Relaxed structures from a DFT study of Nb in place of Ti at the 180° domain wall on (100) in tetragonal PbTiO3

They can include metastable forms and reference structures, such as a clean host or a free molecule. Learned potentials proposed many of the starting structures, and made any amorphous part.

The defect with the wall at one place (NbO243Pb81Ti80, charge +1), relaxed in r2SCAN+rVV10:
405
Lattice="12.3987 0 0 0 11.7158 0 0.0004 0.0001 35.1343" pbc="T T T"
Pb 4.102 0.198 0.009
Pb 8.235 0.198 0.007
Pb 12.365 0.198 0.01
O 2.039 1.868 0.005
O 6.171 1.869 0.006
O 10.305 1.868 0.006
Pb 4.1 4.103 0.008
Pb 8.233 4.103 0.008
Pb 12.366 4.104 0.009
O 2.04 5.773 0.005
O 6.171 5.774 0.005
O 10.306 5.774 0.006
Pb 4.101 8.008 0.01
Pb 8.232 8.009 0.009
Pb 12.363 8.008 0.013
O 2.039 9.679 0.005
O 6.171 9.678 0.006
O 10.306 9.678 0.006
O 0.076 1.921 1.926
O 4.209 1.921 1.926
O 8.342 1.921 1.926
Ti 1.888 2.011 1.949
Ti 6.021 2.011 1.949
Ti 10.153 2.011 1.95
O 0.077 5.826 1.925
O 4.209 5.826 1.926
O 8.342 5.827 1.926
Ti 1.888 5.916 1.949
Ti 6.02 5.916 1.949
Ti 10.153 5.916 1.95
O 0.077 9.732 1.925
O 4.209 9.731 1.926
O 8.342 9.731 1.925
Ti 6.02 9.822 1.949
O 2.15 3.881 1.968
O 6.283 3.882 1.969
O 10.415 3.881 1.968
O 2.15 7.787 1.968
O 6.283 7.786 1.968
O 10.416 7.787 1.968
Ti 1.888 9.822 1.95
Ti 10.153 9.821 1.95
O 2.15 11.692 1.969
O 6.282 11.692 1.969
O 10.415 11.692 1.968
Pb 3.771 0.038 3.905
Pb 7.903 0.037 3.905
Pb 12.036 0.037 3.906
O 2.187 1.926 3.909
O 6.32 1.927 3.909
O 10.452 1.927 3.909
Pb 3.77 3.942 3.905
Pb 7.903 3.942 3.905
Pb 12.036 3.942 3.905
O 2.186 5.832 3.909
O 6.319 5.832 3.909
O 10.453 5.832 3.909
Pb 3.77 7.847 3.906
Pb 7.903 7.847 3.905
Pb 12.036 7.847 3.906
O 2.187 9.736 3.909
O 6.32 9.737 3.909
O 10.452 9.737 3.909
O 0.094 1.935 5.859
O 4.227 1.935 5.859
O 8.36 1.936 5.859
Ti 1.866 1.962 5.856
Ti 6 1.962 5.856
Ti 10.133 1.962 5.856
O 2.189 3.892 5.859
O 6.323 3.893 5.86
O 10.456 3.893 5.859
O 0.095 5.841 5.859
O 4.227 5.841 5.859
O 8.36 5.841 5.859
Ti 1.867 5.867 5.856
Ti 5.999 5.867 5.856
Ti 10.133 5.867 5.856
O 2.19 7.798 5.859
O 6.323 7.798 5.86
O 10.456 7.798 5.859
O 0.095 9.746 5.858
O 4.227 9.746 5.859
O 8.36 9.746 5.859
Ti 1.867 9.772 5.856
Ti 5.999 9.772 5.856
Ti 10.132 9.772 5.856
O 2.19 11.703 5.859
O 6.323 11.703 5.86
O 10.455 11.703 5.859
Pb 3.772 0.038 7.802
Pb 7.905 0.037 7.802
Pb 12.037 0.037 7.802
O 2.188 1.926 7.808
O 6.321 1.927 7.809
O 10.454 1.926 7.808
Pb 3.771 3.942 7.803
Pb 7.904 3.942 7.802
Pb 12.038 3.943 7.803
O 2.188 5.832 7.809
O 6.321 5.832 7.808
O 10.454 5.832 7.808
Pb 3.772 7.847 7.802
Pb 7.904 7.847 7.802
Pb 12.037 7.847 7.802
O 2.188 9.737 7.808
O 6.321 9.737 7.809
O 10.454 9.737 7.808
O 2.153 3.881 9.75
O 10.418 3.882 9.749
O 0.079 1.921 9.793
O 4.212 1.922 9.792
O 8.345 1.921 9.792
Ti 1.89 2.011 9.764
Ti 6.023 2.011 9.762
Ti 10.156 2.013 9.762
O 6.287 3.882 9.751
O 0.079 5.827 9.793
O 4.212 5.827 9.792
O 8.345 5.828 9.792
Ti 1.891 5.917 9.764
Ti 6.022 5.916 9.762
Ti 10.156 5.916 9.763
O 2.154 7.787 9.751
O 6.285 7.787 9.751
O 10.421 7.787 9.75
O 0.08 9.733 9.792
O 4.212 9.732 9.793
O 8.344 9.732 9.792
Ti 1.891 9.822 9.761
Ti 6.023 9.822 9.763
Ti 10.156 9.822 9.762
O 2.154 11.692 9.75
O 6.286 11.693 9.751
O 10.42 11.692 9.75
Pb 4.096 0.198 11.697
Pb 8.229 0.197 11.697
Pb 12.357 0.198 11.694
O 2.046 1.869 11.711
O 6.177 1.869 11.711
O 10.311 1.866 11.71
Pb 4.094 4.102 11.699
Pb 8.225 4.102 11.695
Pb 12.365 4.104 11.702
O 2.045 5.771 11.712
O 6.177 5.773 11.711
O 10.311 5.775 11.71
Pb 4.101 8.007 11.698
Pb 8.223 8.01 11.697
Pb 12.355 8.007 11.693
O 2.046 9.68 11.71
O 6.178 9.678 11.711
O 10.311 9.678 11.71
O 4 1.921 13.636
O 8.134 1.919 13.633
O 12.264 1.918 13.635
Ti 2.189 2.007 13.649
Ti 6.322 2.007 13.647
Ti 10.451 2.008 13.646
O 4 5.822 13.636
O 8.134 5.823 13.633
O 12.264 5.823 13.635
Ti 2.19 5.914 13.649
Ti 6.322 5.913 13.648
Ti 10.451 5.914 13.646
O 3.999 9.729 13.634
O 8.132 9.729 13.635
O 12.265 9.729 13.634
Ti 2.188 9.818 13.639
Ti 10.454 9.818 13.648
O 1.925 3.879 13.68
O 6.063 3.879 13.68
O 10.193 3.879 13.677
O 1.928 7.784 13.68
O 6.062 7.784 13.679
O 10.195 7.784 13.679
Ti 6.321 9.819 13.651
O 1.929 11.69 13.68
O 6.062 11.69 13.679
O 10.194 11.689 13.678
Pb 0.294 0.038 15.588
Pb 4.439 0.029 15.601
Pb 8.568 0.025 15.6
O 1.882 1.927 15.618
O 6.022 1.926 15.618
O 10.152 1.925 15.615
Pb 0.301 3.936 15.596
Pb 4.438 3.935 15.6
Pb 8.565 3.936 15.591
O 1.883 5.83 15.618
O 6.023 5.829 15.618
O 10.151 5.83 15.615
Pb 0.294 7.834 15.588
Pb 4.439 7.843 15.601
Pb 8.566 7.847 15.6
O 1.884 9.736 15.613
O 6.02 9.736 15.618
O 10.149 9.736 15.616
Ti 2.194 9.761 17.527
O 3.974 1.934 17.567
O 8.116 1.937 17.561
O 12.231 1.928 17.574
Ti 2.204 1.953 17.557
Ti 6.347 1.955 17.554
Ti 10.452 1.955 17.554
O 1.876 3.892 17.571
O 6.019 3.891 17.571
O 10.147 3.891 17.571
O 3.974 5.845 17.566
O 8.116 5.84 17.561
Ti 2.204 5.852 17.556
Ti 6.346 5.85 17.554
Ti 10.452 5.853 17.553
O 12.231 5.851 17.574
O 1.868 7.796 17.572
O 6.015 7.794 17.571
O 10.148 7.797 17.573
O 3.963 9.746 17.556
O 8.11 9.746 17.563
O 12.236 9.746 17.562
Ti 6.34 9.761 17.564
Ti 10.465 9.761 17.558
O 1.869 11.702 17.573
O 6.015 11.703 17.572
O 10.148 11.701 17.574
Pb 0.242 0.058 19.447
Pb 0.244 7.743 19.446
Pb 4.453 0.022 19.488
O 1.865 1.937 19.52
O 6.013 1.937 19.519
O 10.145 1.934 19.52
Pb 0.281 3.9 19.499
Pb 4.439 3.899 19.518
Pb 8.563 3.901 19.522
O 1.865 5.845 19.52
O 6.013 5.844 19.519
O 10.145 5.846 19.521
Pb 4.454 7.777 19.486
Pb 8.565 7.812 19.521
O 1.861 9.747 19.511
O 6.013 9.747 19.519
O 10.149 9.748 19.524
Pb 8.565 11.705 19.521
O 3.957 1.946 21.473
Ti 6.337 1.94 21.472
O 8.106 1.939 21.474
Ti 10.462 1.943 21.472
O 12.232 1.942 21.473
Ti 2.189 1.966 21.473
O 1.871 3.893 21.474
O 6.012 3.892 21.474
O 10.138 3.892 21.474
Ti 2.19 5.824 21.473
O 3.957 5.838 21.474
O 8.105 5.845 21.474
Ti 10.462 5.847 21.472
O 12.232 5.843 21.474
Ti 6.337 5.851 21.472
O 1.861 7.788 21.474
O 6.012 7.796 21.474
O 10.147 7.802 21.474
O 8.106 9.75 21.473
Nb 2.146 9.752 21.473
O 3.98 9.75 21.473
Ti 6.337 9.753 21.472
Ti 10.48 9.753 21.472
O 12.257 9.75 21.473
O 1.861 11.713 21.473
O 6.012 11.704 21.474
O 10.147 11.698 21.473
O 1.864 1.938 23.426
O 6.012 1.939 23.428
O 10.145 1.936 23.426
Pb 0.28 3.895 23.445
Pb 4.437 3.895 23.427
Pb 8.561 3.896 23.421
O 1.864 5.847 23.427
O 6.011 5.845 23.429
O 10.144 5.848 23.427
Pb 8.563 7.806 23.422
O 6.013 9.75 23.428
O 1.861 9.75 23.436
O 10.148 9.75 23.422
Pb 8.563 11.699 23.423
Pb 4.451 0.017 23.458
Pb 0.24 0.052 23.499
Pb 0.241 7.737 23.497
Pb 4.452 7.772 23.458
Ti 2.202 1.945 25.388
O 3.971 1.937 25.376
Ti 6.345 1.947 25.39
O 8.113 1.941 25.382
Ti 10.45 1.946 25.39
O 12.227 1.931 25.369
O 1.874 3.893 25.377
O 6.018 3.893 25.378
O 10.144 3.893 25.378
Ti 2.202 5.843 25.388
O 3.971 5.848 25.376
Ti 6.345 5.842 25.39
O 8.113 5.844 25.382
Ti 10.45 5.844 25.389
O 12.227 5.854 25.369
O 1.866 7.798 25.376
O 6.013 7.796 25.378
O 10.146 7.799 25.375
Ti 2.192 9.752 25.417
O 3.96 9.751 25.386
Ti 6.339 9.752 25.38
O 8.107 9.751 25.379
Ti 10.463 9.752 25.386
O 12.233 9.751 25.38
O 1.866 11.704 25.376
O 6.013 11.705 25.378
O 10.146 11.703 25.375
O 1.877 1.94 27.331
O 6.017 1.939 27.331
O 10.146 1.938 27.334
Pb 0.298 3.899 27.348
Pb 4.435 3.899 27.344
O 1.877 5.843 27.33
O 6.017 5.843 27.331
O 10.146 5.844 27.334
Pb 4.437 7.805 27.343
Pb 8.564 7.809 27.343
O 1.878 9.749 27.336
O 6.014 9.749 27.331
O 10.144 9.749 27.334
Pb 4.437 11.708 27.343
Pb 8.564 11.704 27.343
Pb 0.291 0.001 27.355
Pb 8.562 3.899 27.352
Pb 0.292 7.796 27.356
O 3.977 1.939 29.286
Ti 6.34 1.95 29.294
O 8.11 1.938 29.29
O 12.241 1.936 29.287
Ti 2.207 1.951 29.293
Ti 10.469 1.95 29.294
O 1.88 3.892 29.279
O 6.016 3.892 29.28
O 10.148 3.892 29.283
O 3.977 5.841 29.286
O 8.11 5.842 29.29
O 12.241 5.843 29.287
Ti 2.207 5.856 29.293
Ti 6.34 5.856 29.294
Ti 10.469 5.856 29.295
O 1.882 7.797 29.28
O 6.016 7.797 29.281
O 10.148 7.797 29.282
O 3.976 9.748 29.289
O 8.109 9.748 29.289
O 12.242 9.748 29.289
Ti 2.206 9.761 29.302
Ti 6.338 9.761 29.291
Ti 10.471 9.761 29.293
O 1.882 11.703 29.28
O 6.016 11.703 29.281
O 10.148 11.702 29.282
Pb 0.302 0.032 31.247
Pb 4.437 0.029 31.245
Pb 8.568 0.028 31.245
O 1.887 1.927 31.234
O 6.02 1.927 31.235
O 10.153 1.926 31.236
Pb 0.303 3.936 31.244
Pb 4.436 3.935 31.244
Pb 8.568 3.935 31.247
O 1.887 5.831 31.234
O 6.02 5.832 31.235
O 10.152 5.832 31.236
Pb 0.302 7.839 31.248
Pb 4.437 7.841 31.246
Pb 8.568 7.842 31.245
O 1.887 9.737 31.235
O 6.019 9.738 31.235
O 10.152 9.737 31.236
O 3.998 1.92 33.218
O 8.131 1.92 33.219
O 12.264 1.919 33.218
Ti 2.187 2.009 33.199
Ti 6.32 2.009 33.199
Ti 10.453 2.009 33.199
O 1.926 3.88 33.174
O 6.059 3.88 33.174
O 10.192 3.88 33.175
O 3.999 5.825 33.218
O 8.131 5.825 33.219
O 12.264 5.825 33.217
Ti 2.188 5.914 33.199
Ti 6.32 5.914 33.2
Ti 10.453 5.914 33.2
O 1.927 7.785 33.172
O 6.059 7.785 33.174
O 10.192 7.786 33.174
O 3.998 9.731 33.218
O 8.131 9.731 33.219
O 12.265 9.73 33.217
Ti 2.187 9.819 33.203
Ti 6.319 9.819 33.199
Ti 10.454 9.819 33.199
O 1.926 11.691 33.173
O 6.059 11.691 33.175
O 10.192 11.691 33.175

The defect with the wall at one place (NbO243Pb81Ti80, charge +1), relaxed in r2SCAN+rVV10:
405
Lattice="12.3987 0 0 0 11.7158 0 0.0004 0.0001 35.1343" pbc="T T T"
O 2.027 1.868 0.002
O 6.161 1.866 0
O 10.294 1.868 0.002
O 2.027 5.771 0.002
O 6.16 5.774 0
O 10.294 5.772 0.001
O 2.028 9.678 0
O 6.161 9.677 0
O 10.295 9.678 0.001
O 0.073 1.92 1.927
O 4.207 1.917 1.927
O 8.338 1.918 1.923
Ti 1.883 2.006 1.938
Ti 6.02 2.007 1.937
Ti 10.149 2.006 1.938
O 0.072 5.821 1.927
O 4.208 5.823 1.926
O 8.338 5.823 1.923
Ti 1.883 5.912 1.939
Ti 6.021 5.913 1.936
Ti 10.15 5.912 1.938
O 0.073 9.729 1.924
O 4.207 9.728 1.924
O 8.339 9.728 1.925
Ti 1.885 9.818 1.93
Ti 6.018 9.818 1.938
Ti 10.151 9.818 1.942
O 2.147 3.878 1.971
O 6.277 3.878 1.968
O 10.408 3.878 1.971
O 2.144 7.783 1.97
O 6.277 7.784 1.969
O 10.41 7.783 1.968
O 2.144 11.69 1.971
O 6.278 11.689 1.968
O 10.409 11.69 1.969
Pb 3.779 0.039 3.878
Pb 7.904 0.024 3.891
Pb 12.032 0.029 3.892
O 2.19 1.927 3.909
O 6.32 1.924 3.906
O 10.449 1.926 3.909
Pb 3.771 3.936 3.886
Pb 7.907 3.935 3.881
Pb 12.033 3.934 3.89
O 2.19 5.829 3.908
O 6.32 5.83 3.906
O 10.448 5.83 3.908
Pb 3.778 7.833 3.878
Pb 7.905 7.845 3.892
Pb 12.032 7.842 3.893
O 2.189 9.735 3.903
O 6.322 9.736 3.906
O 10.451 9.736 3.908
Ti 1.868 1.954 5.846
Ti 6.019 1.955 5.844
Ti 10.125 1.955 5.845
Ti 10.125 5.849 5.845
Ti 1.868 5.852 5.846
Ti 6.019 5.852 5.844
O 0.11 9.747 5.846
Ti 1.879 9.761 5.817
Ti 6.006 9.761 5.849
O 0.099 1.934 5.856
O 4.241 1.927 5.864
O 8.355 1.937 5.852
O 2.197 3.891 5.862
O 6.325 3.891 5.862
O 10.451 3.891 5.861
O 0.099 5.845 5.856
O 4.241 5.85 5.864
O 8.356 5.841 5.852
O 2.204 7.795 5.862
O 6.323 7.797 5.864
O 10.457 7.795 5.861
O 4.235 9.746 5.852
O 8.361 9.747 5.854
Ti 10.131 9.76 5.855
O 2.204 11.702 5.862
O 6.323 11.701 5.864
O 10.457 11.704 5.862
Pb 3.83 0.058 7.737
Pb 3.829 7.743 7.737
Pb 12.018 0.021 7.778
O 2.208 1.936 7.811
O 6.325 1.934 7.811
O 10.459 1.938 7.809
Pb 3.791 3.901 7.79
Pb 7.908 3.899 7.814
Pb 12.032 3.899 7.809
O 2.208 5.845 7.81
O 6.326 5.846 7.811
O 10.459 5.844 7.809
Pb 7.906 7.81 7.813
Pb 12.017 7.776 7.778
O 2.211 9.748 7.801
O 6.322 9.748 7.815
O 10.458 9.748 7.809
Pb 7.905 11.703 7.813
O 0.115 1.946 9.764
O 4.239 1.941 9.764
Ti 6.008 1.943 9.763
O 8.365 1.939 9.764
Ti 10.134 1.939 9.763
Ti 1.883 1.966 9.763
O 2.201 3.893 9.764
O 6.332 3.892 9.764
O 10.459 3.893 9.764
O 0.115 5.839 9.764
Ti 1.882 5.823 9.763
O 4.239 5.843 9.763
Ti 6.008 5.847 9.763
O 8.365 5.845 9.764
Ti 10.133 5.85 9.763
O 2.211 7.788 9.763
O 6.324 7.802 9.764
O 10.459 7.796 9.764
O 0.091 9.75 9.764
Nb 1.926 9.752 9.762
O 4.213 9.75 9.763
Ti 5.991 9.753 9.763
O 8.365 9.75 9.764
Ti 10.134 9.752 9.763
O 2.211 11.713 9.764
O 6.323 11.698 9.764
O 10.459 11.705 9.764
Pb 12.02 0.018 11.749
O 2.208 1.938 11.717
O 6.326 1.936 11.717
O 10.459 1.939 11.719
Pb 3.792 3.895 11.736
Pb 7.909 3.895 11.712
Pb 12.034 3.894 11.718
O 2.208 5.847 11.717
O 6.326 5.848 11.717
O 10.459 5.846 11.719
Pb 7.907 7.806 11.713
Pb 12.019 7.772 11.749
O 2.212 9.749 11.726
O 6.322 9.75 11.713
O 10.459 9.75 11.719
Pb 7.907 11.7 11.713
Pb 3.832 0.053 11.789
Pb 3.831 7.738 11.789
O 0.101 1.937 13.666
Ti 1.869 1.946 13.678
O 4.243 1.931 13.659
Ti 6.021 1.946 13.68
O 8.358 1.941 13.671
Ti 10.126 1.948 13.68
O 2.198 3.893 13.667
O 6.326 3.893 13.668
O 10.453 3.893 13.668
O 0.101 5.848 13.666
Ti 1.869 5.845 13.678
Ti 6.02 5.844 13.68
O 8.358 5.844 13.671
Ti 10.126 5.842 13.68
O 4.243 5.854 13.659
O 2.206 7.797 13.667
O 6.324 7.798 13.666
O 10.458 7.796 13.667
O 0.112 9.75 13.676
Ti 1.88 9.753 13.707
O 4.237 9.75 13.671
Ti 6.007 9.753 13.676
O 8.363 9.75 13.669
Ti 10.132 9.753 13.67
O 2.205 11.704 13.666
O 6.324 11.703 13.666
O 10.458 11.705 13.667
Pb 3.78 0.002 15.646
O 2.195 1.94 15.621
O 6.325 1.938 15.624
O 10.453 1.939 15.621
Pb 3.773 3.9 15.639
Pb 7.909 3.9 15.643
Pb 12.035 3.9 15.635
O 2.195 5.842 15.621
O 6.325 5.843 15.624
O 10.453 5.842 15.621
Pb 3.78 7.798 15.646
Pb 7.907 7.81 15.634
Pb 12.034 7.807 15.633
O 2.194 9.749 15.627
O 6.327 9.749 15.624
O 10.456 9.749 15.621
Pb 7.906 11.705 15.634
Pb 12.034 11.709 15.633
O 0.095 1.939 17.576
O 4.23 1.936 17.577
O 8.36 1.938 17.58
Ti 1.865 1.951 17.583
Ti 6.002 1.951 17.585
Ti 10.131 1.951 17.584
O 2.192 3.892 17.569
O 6.323 3.892 17.573
O 10.454 3.892 17.57
O 0.095 5.84 17.576
O 4.23 5.843 17.577
O 8.36 5.841 17.58
Ti 1.865 5.856 17.583
Ti 6.002 5.857 17.585
Ti 10.131 5.857 17.584
O 2.19 7.797 17.57
O 6.322 7.797 17.572
O 10.454 7.796 17.571
O 0.096 9.748 17.579
O 4.229 9.748 17.579
O 8.361 9.747 17.579
Ti 1.866 9.762 17.591
Ti 6 9.762 17.583
Ti 10.132 9.761 17.581
O 2.19 11.703 17.571
O 6.323 11.702 17.572
O 10.454 11.703 17.571
Pb 3.77 0.033 19.537
Pb 7.903 0.03 19.535
Pb 12.034 0.031 19.535
O 2.184 1.927 19.523
O 6.318 1.926 19.526
O 10.451 1.926 19.524
Pb 3.769 3.936 19.534
Pb 7.903 3.936 19.537
Pb 12.035 3.936 19.535
O 2.185 5.831 19.523
O 6.318 5.831 19.526
O 10.45 5.831 19.524
Pb 3.77 7.84 19.537
Pb 7.903 7.843 19.535
Pb 12.034 7.841 19.535
O 2.184 9.736 19.525
O 6.319 9.737 19.526
O 10.451 9.736 19.524
O 0.073 1.92 21.508
O 4.206 1.919 21.508
O 8.34 1.919 21.509
Ti 1.885 2.009 21.489
Ti 6.018 2.008 21.489
Ti 10.152 2.009 21.49
O 2.146 3.88 21.463
O 6.278 3.88 21.465
O 10.411 3.88 21.463
O 0.074 5.824 21.508
O 4.207 5.825 21.508
O 8.34 5.824 21.509
Ti 1.885 5.914 21.489
Ti 6.018 5.914 21.489
Ti 10.151 5.914 21.49
O 2.145 7.785 21.463
O 6.279 7.785 21.465
O 10.412 7.785 21.464
O 0.073 9.729 21.508
O 4.207 9.73 21.507
O 8.34 9.73 21.509
Ti 1.885 9.819 21.492
Ti 6.018 9.819 21.489
Ti 10.152 9.819 21.489
O 2.145 11.69 21.462
O 6.279 11.69 21.465
O 10.412 11.69 21.463
Pb 4.106 0.198 23.435
Pb 8.238 0.198 23.432
Pb 12.372 0.198 23.434
O 2.032 1.868 23.429
O 6.166 1.868 23.43
O 10.299 1.868 23.429
Pb 4.106 4.104 23.432
Pb 8.238 4.103 23.433
Pb 12.371 4.103 23.433
O 2.033 5.773 23.429
O 6.165 5.773 23.43
O 10.3 5.772 23.429
Pb 4.107 8.009 23.434
Pb 8.238 8.009 23.432
Pb 12.369 8.007 23.434
O 2.033 9.679 23.429
O 6.165 9.678 23.43
O 10.299 9.678 23.429
O 3.996 1.921 25.349
O 8.129 1.921 25.35
O 3.996 5.826 25.35
O 8.129 5.826 25.35
O 12.262 5.826 25.35
O 3.996 9.731 25.349
O 8.129 9.731 25.35
O 12.262 9.731 25.35
O 12.262 1.921 25.35
Ti 2.185 2.011 25.373
Ti 6.318 2.011 25.373
Ti 10.451 2.01 25.374
O 1.922 3.881 25.392
O 6.056 3.881 25.393
O 10.188 3.881 25.393
Ti 2.185 5.916 25.373
Ti 6.318 5.915 25.374
Ti 10.45 5.916 25.374
O 1.922 7.786 25.392
O 6.055 7.786 25.392
O 10.189 7.786 25.392
Ti 2.185 9.821 25.374
Ti 6.318 9.821 25.374
Ti 10.451 9.821 25.374
O 1.922 11.691 25.392
O 6.055 11.691 25.392
O 10.188 11.691 25.392
Pb 0.302 0.037 27.329
Pb 4.435 0.037 27.33
Pb 8.568 0.036 27.33
O 1.886 1.926 27.333
O 6.019 1.926 27.333
O 10.152 1.925 27.333
Pb 0.302 3.942 27.329
Pb 4.435 3.942 27.329
Pb 8.568 3.942 27.329
O 1.886 5.831 27.333
O 6.019 5.831 27.333
O 10.152 5.831 27.333
Pb 0.302 7.847 27.33
Pb 4.435 7.847 27.329
Pb 8.568 7.848 27.329
O 1.886 9.736 27.333
O 6.019 9.737 27.333
O 10.152 9.737 27.333
O 3.978 1.935 29.284
O 8.111 1.935 29.283
O 12.244 1.934 29.283
Ti 2.206 1.961 29.28
Ti 6.339 1.961 29.28
Ti 10.472 1.962 29.28
O 1.883 3.892 29.283
O 6.016 3.892 29.284
O 10.149 3.892 29.283
O 3.978 5.84 29.283
O 8.111 5.84 29.283
O 12.244 5.84 29.283
Ti 2.206 5.867 29.28
Ti 6.339 5.867 29.28
Ti 10.472 5.867 29.28
O 1.883 7.797 29.284
O 6.016 7.797 29.284
O 10.149 7.797 29.283
O 3.978 9.746 29.283
O 8.111 9.745 29.283
O 12.244 9.745 29.283
Ti 2.206 9.772 29.28
Ti 6.339 9.772 29.28
Ti 10.472 9.772 29.28
O 1.883 11.703 29.284
O 6.016 11.703 29.283
O 10.149 11.702 29.284
Pb 0.301 0.037 31.227
Pb 4.434 0.037 31.226
Pb 8.567 0.036 31.227
O 1.885 1.926 31.233
O 6.018 1.926 31.233
O 10.151 1.926 31.233
Pb 0.302 3.942 31.226
Pb 4.434 3.942 31.227
Pb 8.567 3.942 31.226
O 1.885 5.831 31.233
O 6.018 5.831 31.232
O 10.151 5.831 31.232
Pb 0.301 7.847 31.227
Pb 4.435 7.847 31.227
Pb 8.567 7.848 31.227
O 1.885 9.737 31.232
O 6.018 9.737 31.232
O 10.151 9.736 31.233
O 3.994 1.921 33.218
O 8.127 1.921 33.217
O 12.26 1.921 33.217
Ti 2.182 2.012 33.188
Ti 6.316 2.011 33.186
Ti 10.449 2.011 33.186
O 1.919 3.881 33.175
O 6.054 3.881 33.175
O 10.185 3.881 33.175
O 3.994 5.826 33.217
O 8.127 5.826 33.217
O 12.26 5.826 33.216
Ti 2.183 5.916 33.188
Ti 6.316 5.916 33.187
Ti 10.45 5.916 33.187
O 1.92 7.786 33.175
O 6.052 7.786 33.174
O 10.186 7.786 33.175
O 3.994 9.732 33.217
O 8.127 9.732 33.217
O 12.26 9.731 33.217
Ti 2.183 9.822 33.185
Ti 6.316 9.821 33.187
Ti 10.449 9.821 33.188
O 1.919 11.691 33.175
O 6.051 11.691 33.175
O 10.187 11.692 33.176
Pb 4.114 0.198 35.117
Pb 8.244 0.196 35.122
Pb 12.373 0.197 35.122
Pb 4.111 4.103 35.126
Pb 8.248 4.101 35.119
Pb 12.378 4.102 35.123
Pb 4.115 8.007 35.119
Pb 8.246 8.009 35.122
Pb 12.373 8.007 35.125
